Relaxed structures: Fe(110) on TiN(001) (rock salt structure)

The metal film is strained to fit the substrate, and the learned potential PET-MAD placed it. DFT then relaxed the substrate's upper half and the film's two nearest planes, with the rest of the film rigid.

The strained film alone (40 Fe atoms), relaxed in r2SCAN+rVV10:
40
Lattice="2.9876 5.9753 0 -5.9753 5.9753 0 0 0 25.3525" pbc="T T F"
Fe -1.081 2.277 14.23
Fe -3.172 3.469 14.21
Fe 1.315 3.466 14.236
Fe -0.764 4.664 14.196
Fe -2.868 5.859 14.226
Fe 1.606 5.86 14.231
Fe -4.974 7.05 14.208
Fe -0.475 7.055 14.192
Fe -2.574 8.249 14.204
Fe -2.288 10.642 14.194
Fe -0.181 0.479 16.285
Fe 0.118 2.867 16.293
Fe -1.972 4.064 16.278
Fe -4.067 5.256 16.279
Fe 0.415 5.256 16.284
Fe -1.674 6.453 16.282
Fe -3.766 7.645 16.279
Fe 0.712 7.648 16.286
Fe -1.376 8.843 16.281
Fe -3.464 10.038 16.287
Fe -1.076 2.268 18.368
Fe -3.167 3.463 18.368
Fe 1.314 3.463 18.368
Fe -0.777 4.658 18.368
Fe -2.868 5.853 18.368
Fe 1.613 5.853 18.368
Fe -4.96 7.048 18.368
Fe -0.478 7.048 18.368
Fe -2.57 8.243 18.368
Fe -2.271 10.633 18.368
Fe -0.18 0.475 20.386
Fe 0.119 2.865 20.386
Fe -1.972 4.06 20.386
Fe -4.063 5.255 20.386
Fe 0.418 5.255 20.386
Fe -1.673 6.45 20.386
Fe -3.765 7.645 20.386
Fe 0.717 7.645 20.386
Fe -1.375 8.84 20.386
Fe -3.466 10.035 20.386

The substrate's slab alone (24 N and 24 Ti atoms), relaxed in r2SCAN+rVV10:
48
Lattice="2.9876 5.9753 0 -5.9753 5.9753 0 0 0 25.3525" pbc="T T F"
N 0 0 5.5
N -2.988 2.987 5.5
N 0 2.987 5.5
N -2.988 5.975 5.5
N 0 5.975 5.5
N -2.988 8.963 5.5
Ti -1.494 1.493 5.66
Ti -4.482 4.481 5.66
Ti -1.494 4.481 5.66
Ti 1.494 4.481 5.66
Ti -4.482 7.469 5.66
Ti -1.494 7.469 5.66
Ti 0 0 7.657
N -1.494 1.494 7.657
Ti -2.988 2.988 7.657
Ti 0 2.988 7.657
N -4.481 4.481 7.657
N -1.494 4.481 7.657
N 1.494 4.481 7.657
Ti -2.988 5.975 7.657
Ti 0 5.975 7.657
N -4.481 7.469 7.657
N -1.494 7.469 7.657
Ti -2.988 8.963 7.657
Ti -1.493 1.494 9.738
Ti -4.481 4.481 9.738
Ti -1.493 4.481 9.738
Ti 1.494 4.481 9.738
Ti -4.481 7.469 9.738
Ti -1.493 7.469 9.738
N 0.001 0 9.785
N -2.987 2.988 9.785
N 0 2.988 9.785
N -2.987 5.975 9.785
N 0 5.975 9.785
N -2.987 8.963 9.785
Ti 0.001 0 11.765
Ti -2.987 2.988 11.765
Ti 0.001 2.988 11.765
Ti -2.987 5.975 11.765
Ti 0.001 5.975 11.765
Ti -2.987 8.963 11.765
N -1.493 1.494 11.922
N -4.481 4.482 11.922
N -1.493 4.481 11.922
N 1.494 4.481 11.922
N -4.481 7.469 11.922
N -1.493 7.469 11.922

The strained film alone (40 Fe atoms), relaxed in r2SCAN+rVV10:
40
Lattice="2.9876 5.9753 0 -5.9753 5.9753 0 0 0 25.3525" pbc="T T F"
Fe -0.728 2.514 14.059
Fe -2.819 3.71 14.059
Fe 1.662 3.71 14.059
Fe -0.429 4.905 14.059
Fe -2.52 6.1 14.059
Fe 1.961 6.1 14.059
Fe -4.612 7.295 14.059
Fe -0.13 7.295 14.059
Fe -2.222 8.49 14.059
Fe -1.923 10.88 14.059
Fe 0.17 0.719 16.154
Fe 0.468 3.109 16.154
Fe -1.623 4.304 16.154
Fe -3.714 5.499 16.154
Fe 0.767 5.499 16.154
Fe -1.324 6.694 16.154
Fe -3.416 7.889 16.154
Fe 1.066 7.889 16.154
Fe -1.025 9.084 16.154
Fe -3.117 10.279 16.154
Fe -0.734 2.524 18.254
Fe -2.825 3.719 18.254
Fe 1.656 3.719 18.254
Fe -0.435 4.914 18.254
Fe -2.526 6.109 18.254
Fe 1.955 6.109 18.254
Fe -4.618 7.304 18.254
Fe -0.136 7.304 18.254
Fe -2.228 8.499 18.254
Fe -1.929 10.889 18.254
Fe 0.162 0.731 20.273
Fe 0.461 3.121 20.273
Fe -1.63 4.316 20.273
Fe -3.722 5.512 20.273
Fe 0.76 5.512 20.273
Fe -1.332 6.707 20.273
Fe -3.423 7.902 20.273
Fe 1.059 7.902 20.273
Fe -1.033 9.097 20.273
Fe -3.124 10.292 20.273
